Relaxed structures: Pnnm PtGe2(110) on P63/mmc Mg(0001)

5 cells of PtGe2(110) on 14 of Mg(0001), with [1-10] along [5-4-10]; the film is strained by −1.9% and −2.0% in the plane and +1.4% along its normal. The learned potential PET-MAD placed the film on the substrate, for up to three pairs of terminations. DFT then relaxed up to 6 Å on each side of the interface, with the rest of the substrate held and the rest of the film rigid, and the same atoms of each slab alone.

The interface (60 Ge, 70 Mg and 30 Pt atoms), relaxed in r2SCAN+rVV10:
160
Lattice="-1.5709 8.1625 0 -14.1379 -2.7208 0 0 0 38.4" pbc="T T F"
Mg -12.567 -1.814 7.327
Mg -9.425 -1.814 7.327
Mg -14.138 0.907 7.327
Mg -10.996 0.907 7.327
Mg -7.854 0.907 7.327
Mg -4.713 0.907 7.327
Mg -1.571 0.907 7.327
Mg -12.567 3.628 7.327
Mg -9.425 3.628 7.327
Mg -6.283 3.628 7.327
Mg -3.142 3.628 7.327
Mg -7.854 6.349 7.327
Mg -4.713 6.349 7.327
Mg -1.571 6.349 7.327
Mg -14.137 -0.908 9.944
Mg -10.995 -0.908 9.944
Mg -7.853 -0.908 9.944
Mg -12.566 1.813 9.944
Mg -9.424 1.813 9.944
Mg -6.282 1.813 9.944
Mg -3.141 1.813 9.944
Mg -14.137 4.534 9.944
Mg -10.995 4.534 9.944
Mg -7.853 4.534 9.944
Mg -4.711 4.534 9.944
Mg -1.57 4.534 9.944
Mg -6.282 7.254 9.944
Mg -3.14 7.254 9.944
Mg -12.567 -1.814 12.541
Mg -9.425 -1.814 12.541
Mg -14.138 0.907 12.541
Mg -10.996 0.907 12.541
Mg -7.854 0.907 12.541
Mg -4.713 0.907 12.541
Mg -1.571 0.907 12.541
Mg -12.567 3.628 12.541
Mg -9.425 3.628 12.541
Mg -6.284 3.628 12.541
Mg -3.142 3.628 12.541
Mg -7.854 6.349 12.541
Mg -4.713 6.349 12.541
Mg -1.571 6.349 12.541
Mg -14.165 -0.856 14.991
Mg -11.007 -0.867 14.956
Mg -7.806 -0.863 15
Mg -3.172 1.864 15.045
Mg -11.013 4.497 15.135
Mg -7.891 4.543 15.093
Mg -1.545 4.544 15.148
Mg -4.731 4.565 15.115
Mg -6.221 7.267 15.127
Mg -6.3 1.813 15.163
Mg -14.126 4.471 15.193
Mg -3.111 7.183 15.188
Mg -12.54 1.795 15.285
Mg -9.412 1.763 15.299
Mg -9.459 -1.656 17.337
Mg -12.601 -1.681 17.352
Mg -1.563 0.97 17.412
Mg -7.911 6.397 17.549
Mg -4.62 1.029 17.645
Mg -6.335 3.698 17.617
Mg -3.167 3.69 17.65
Mg -9.438 3.725 17.769
Mg -14.198 0.92 17.9
Mg -7.733 1.089 18.121
Mg -12.487 3.832 18.085
Mg -10.999 0.941 18.199
Mg -4.769 6.252 18.171
Mg -1.503 6.433 18.185
Ge -11.147 -1.607 19.621
Ge -14.059 -1.997 19.652
Ge -8.362 -1.109 19.689
Ge -5.605 -0.407 19.715
Ge -2.754 0.246 19.707
Ge -7.739 3.301 20.088
Ge -4.923 3.842 20.05
Ge -2.117 4.378 20.14
Ge -13.442 2.228 20.187
Ge -10.563 2.79 20.171
Pt -12.99 -0.109 21.09
Pt -10.19 0.421 21.051
Pt -7.364 0.969 21.07
Pt -4.509 1.533 21.092
Pt -15.259 3.867 21.105
Pt -12.381 4.375 21.123
Pt -6.726 5.48 21.138
Pt -3.949 6.058 21.087
Pt -1.66 2.088 21.154
Pt -9.52 4.91 21.169
Ge -12.562 -2.329 22.135
Ge -9.732 -1.787 22.152
Ge -6.906 -1.235 22.178
Ge -4.096 -0.679 22.169
Ge -1.269 -0.148 22.166
Ge -11.699 0.901 23.038
Ge -8.906 1.427 23.031
Ge -6.095 1.987 23.026
Ge -3.262 2.549 23.045
Ge -14.522 0.379 23.058
Ge -15.023 2.772 23.371
Ge -12.192 3.292 23.384
Ge -9.352 3.822 23.403
Ge -6.524 4.392 23.38
Ge -3.709 4.957 23.356
Ge -12.6 -2.176 24.564
Ge -9.773 -1.631 24.578
Ge -6.944 -1.086 24.595
Ge -4.115 -0.542 24.588
Ge -1.288 -0.001 24.584
Pt -14.364 -0.623 25.386
Pt -11.536 -0.079 25.386
Pt -8.709 0.466 25.386
Pt -5.881 1.01 25.386
Pt -3.054 1.554 25.386
Pt -13.736 3.73 25.386
Pt -10.908 4.274 25.386
Pt -8.081 4.819 25.386
Pt -5.253 5.363 25.386
Pt -2.425 5.907 25.386
Ge -13.301 1.47 26.212
Ge -10.473 2.014 26.212
Ge -7.646 2.558 26.212
Ge -4.818 3.103 26.212
Ge -1.991 3.647 26.212
Ge -15.284 4.148 27.381
Ge -12.456 4.692 27.381
Ge -9.629 5.237 27.381
Ge -6.801 5.781 27.381
Ge -3.973 6.325 27.381
Ge -14.174 -1.625 27.69
Ge -11.346 -1.081 27.69
Ge -8.519 -0.536 27.69
Ge -5.691 0.008 27.69
Ge -2.864 0.552 27.69
Ge -13.322 1.575 28.659
Ge -10.494 2.119 28.659
Ge -7.666 2.663 28.659
Ge -4.839 3.207 28.659
Ge -2.011 3.751 28.659
Pt -12.89 -0.67 29.642
Pt -10.062 -0.126 29.642
Pt -7.235 0.418 29.642
Pt -4.407 0.962 29.642
Pt -1.58 1.506 29.642
Pt -15.076 3.066 29.652
Pt -12.248 3.61 29.652
Pt -9.421 4.154 29.652
Pt -6.593 4.698 29.652
Pt -3.766 5.243 29.652
Ge -14.021 5.214 30.401
Ge -11.194 5.758 30.401
Ge -8.366 6.302 30.401
Ge -5.539 6.846 30.401
Ge -2.711 7.39 30.401
Ge -14.632 0.767 31.121
Ge -11.805 1.311 31.121
Ge -8.977 1.855 31.121
Ge -6.15 2.399 31.121
Ge -3.322 2.943 31.121

The strained slab of Pnnm PtGe2(110) alone (60 Ge and 30 Pt atoms), relaxed in r2SCAN+rVV10:
90
Lattice="-1.5709 8.1625 0 -14.1379 -2.7208 0 0 0 25.6" pbc="T T F"
Ge -14.072 -2.061 7.138
Ge -11.244 -1.517 7.138
Ge -8.417 -0.973 7.138
Ge -5.589 -0.429 7.138
Ge -2.761 0.116 7.138
Ge -13.428 2.21 7.784
Ge -10.6 2.755 7.784
Ge -7.773 3.299 7.784
Ge -4.945 3.843 7.784
Ge -2.118 4.387 7.784
Pt -12.989 -0.07 8.529
Pt -10.161 0.474 8.529
Pt -7.334 1.018 8.529
Pt -4.506 1.562 8.529
Pt -1.678 2.106 8.529
Pt -15.206 3.831 8.528
Pt -12.378 4.375 8.528
Pt -9.551 4.919 8.528
Pt -6.723 5.463 8.528
Pt -3.895 6.008 8.528
Ge -12.558 -2.306 9.531
Ge -9.731 -1.762 9.531
Ge -6.903 -1.218 9.531
Ge -4.076 -0.674 9.531
Ge -1.248 -0.13 9.531
Ge -14.536 0.35 10.491
Ge -11.708 0.894 10.491
Ge -8.881 1.438 10.491
Ge -6.053 1.983 10.491
Ge -3.226 2.527 10.491
Ge -14.995 2.735 10.814
Ge -12.167 3.279 10.815
Ge -9.34 3.823 10.815
Ge -6.512 4.367 10.815
Ge -3.685 4.911 10.815
Ge -12.577 -2.209 11.973
Ge -9.75 -1.665 11.973
Ge -6.922 -1.121 11.973
Ge -4.095 -0.576 11.973
Ge -1.267 -0.032 11.973
Pt -14.343 -0.654 12.806
Pt -11.515 -0.11 12.806
Pt -8.688 0.435 12.806
Pt -5.86 0.979 12.806
Pt -3.032 1.523 12.806
Pt -13.714 3.699 12.806
Pt -10.887 4.243 12.806
Pt -8.059 4.787 12.806
Pt -5.232 5.332 12.806
Pt -2.404 5.876 12.806
Ge -13.28 1.439 13.632
Ge -10.452 1.983 13.632
Ge -7.625 2.527 13.632
Ge -4.797 3.072 13.632
Ge -1.969 3.616 13.632
Ge -15.263 4.117 14.801
Ge -12.435 4.661 14.801
Ge -9.607 5.206 14.801
Ge -6.78 5.75 14.801
Ge -3.952 6.294 14.801
Ge -14.153 -1.656 15.109
Ge -11.325 -1.112 15.109
Ge -8.498 -0.568 15.109
Ge -5.67 -0.023 15.109
Ge -2.842 0.521 15.109
Ge -13.3 1.544 16.078
Ge -10.473 2.088 16.078
Ge -7.645 2.632 16.078
Ge -4.818 3.176 16.078
Ge -1.99 3.72 16.078
Pt -12.869 -0.702 17.062
Pt -10.041 -0.157 17.062
Pt -7.214 0.387 17.062
Pt -4.386 0.931 17.062
Pt -1.558 1.475 17.062
Pt -15.055 3.035 17.071
Pt -12.227 3.579 17.071
Pt -9.4 4.123 17.071
Pt -6.572 4.667 17.071
Pt -3.744 5.211 17.071
Ge -14 5.182 17.821
Ge -11.173 5.727 17.821
Ge -8.345 6.271 17.821
Ge -5.518 6.815 17.821
Ge -2.69 7.359 17.821
Ge -14.611 0.735 18.54
Ge -11.784 1.28 18.54
Ge -8.956 1.824 18.54
Ge -6.128 2.368 18.54
Ge -3.301 2.912 18.54
